Crystal record: RaZn2P2 (P-3m1)

RaZn2P2 was built from RaCd2P2 (P-3m1; itself a constructed crystal) by replacing Cd by Zn.

r2SCAN: meta-GGA DFT (VASP), gave the structure
HSE06: hybrid DFT (VASP), at the r2SCAN geometry
PBEsol: plane-wave DFT (VASP), relaxed for itself
PET-MAD-S 1.6: machine-learned potential, relaxed for itself

Computing times, on virtual CPUs of a shared Intel Xeon server
Method | k-points | One run
r2SCAN (VASP) | 9×9×5 | 5.1 min on 1 CPU
PBEsol (VASP) | 9×9×5 | 57 s on 1 CPU
r2SCAN+rVV10 (VASP) | 9×9×5 | 8.2 min on 1 CPU
TM (VASP) | 9×9×5 | 2.7 min on 2 CPUs
HSE06 (VASP) | 10×10×6 | 18 min on 16 CPUs
PET-MAD-S 1.6 | n/a | under 1 s on 1 CPU
One run is the wall time to compute the 5-atom cell from scratch, at fixed geometry with those k-points, plus any analysis of its bands, orbitals and charges, which differs between methods. HSE06 (VASP) takes its exact exchange from every second k-point along each axis.

Spin-orbit coupling is left out of the properties listed below, though the crystal holds Ra. The formation energy's elemental references include orthorhombic P.

Property | Method and value
Band gap (eV) | r2SCAN gives 0.89, HSE06 gives 1.23, PBEsol gives 0.50
Formation energy (eV/atom) | r2SCAN gives −0.701, PBEsol gives −0.579, PET-MAD-S 1.6 gives −0.675
Volume per atom (Å³) | r2SCAN gives 22.98, PBEsol gives 22.24, PET-MAD-S 1.6 gives 23.15
Bulk modulus (GPa) | PET-MAD-S 1.6 gives 57
Harmonic-mean electron mass (m_e) | PBEsol gives 0.321
Harmonic-mean hole mass (m_e) | r2SCAN gives 0.23, PBEsol gives 0.20

In r2SCAN the gap is indirect; the valence edge is mainly P p; the conduction edge is mainly Ra d.

At 0 K, PET-MAD-S 1.6 finds no imaginary vibration in a supercell of 20 atoms.

The crystal is trigonal (P-3m1). Its primitive cell in extended XYZ format, in Å:
5
Lattice="4.1655 0 0 -2.0828 3.6074 0 0 0 7.6465" pbc="T T T"
P 0 2.405 5.396
P 2.083 1.202 2.25
Zn 0 2.405 2.892
Zn 2.083 1.202 4.754
Ra 0 0 0